Relaxed surfaces of CaYAlO4 (I4mm)

Miller indices refer to the conventional cell with roughly a = 3.7 Å, c = 11.9 Å. A slab's termination, or an adsorbate's site, needn't be the most stable one. Unless it was free, the lattice is the bulk crystal's, which may come from another functional.

A (110) slab (3 Al, 3 Ca, 12 O and 3 Y atoms), relaxed in r2SCAN with the first 9 atoms held:
21
Lattice="5.1465 0 0 -2.5732 5.9013 0 0 0 23.0197" pbc="T T F"
O 1.287 1.759 10.223
O 3.86 1.759 10.223
Ca 2.573 0.003 11.51
Al 0 1.63 11.51
Y 2.573 3.363 11.51
O 0 3.672 11.51
O 2.573 5.591 11.51
O 1.287 1.759 12.796
O 3.86 1.759 12.796
O 0.891 1.866 7.808
O 0.128 5.723 8.835
Ca 5.141 0.002 8.88
Al 2.383 1.69 8.871
O 2.792 3.587 8.913
Y -0.026 3.417 8.999
Y -0.026 3.417 14.021
Ca 5.141 0.002 14.14
Al 2.383 1.69 14.149
O 2.792 3.587 14.107
O 0.128 5.723 14.184
O 0.891 1.866 15.212

A (110) slab with F added as an adsorbate (3 Al, 3 Ca, 1 F, 12 O and 3 Y atoms, net moment 1 μB), relaxed in r2SCAN with the first 13 atoms held:
22
Lattice="5.1465 0 0 -2.5732 5.9013 0 0 0 23.0197" pbc="T T F"
O 0.891 1.866 6.558
Ca 5.141 0.002 7.63
Al 2.383 1.69 7.621
O 0.128 5.723 7.585
Y -0.026 3.417 7.749
O 2.792 3.587 7.663
O 1.287 1.759 8.973
O 3.86 1.759 8.973
Ca 2.573 0.003 10.26
Al 0 1.63 10.26
Y 2.573 3.363 10.26
O 0 3.672 10.26
O 2.573 5.591 10.26
O 1.293 1.751 11.547
O 3.89 1.703 11.557
O 2.736 3.698 12.558
Y -0.128 3.45 12.723
O 0.064 5.617 12.756
Ca 2.515 5.895 12.827
Al 2.59 1.653 12.856
O 1.077 1.832 13.8
F 3.772 1.831 14.14

A (110) slab (3 Al, 3 Ca, 12 O and 3 Y atoms), relaxed in r2SCAN with the first 13 atoms held:
21
Lattice="5.1465 0 0 -2.5732 5.9013 0 0 0 23.0197" pbc="T T F"
O 0.891 1.866 6.558
Ca 5.141 0.002 7.63
Al 2.383 1.69 7.621
O 0.128 5.723 7.585
Y -0.026 3.417 7.749
O 2.792 3.587 7.663
O 1.287 1.759 8.973
O 3.86 1.759 8.973
Ca 2.573 0.003 10.26
Al 0 1.63 10.26
Y 2.573 3.363 10.26
O 0 3.672 10.26
O 2.573 5.591 10.26
O 1.364 1.776 11.412
O 3.945 1.706 11.697
Y -0.006 3.426 12.745
Al 2.392 1.681 12.841
O 2.753 3.604 12.767
O 0.069 5.699 12.892
Ca -2.568 5.893 12.872
O 0.926 1.861 13.902
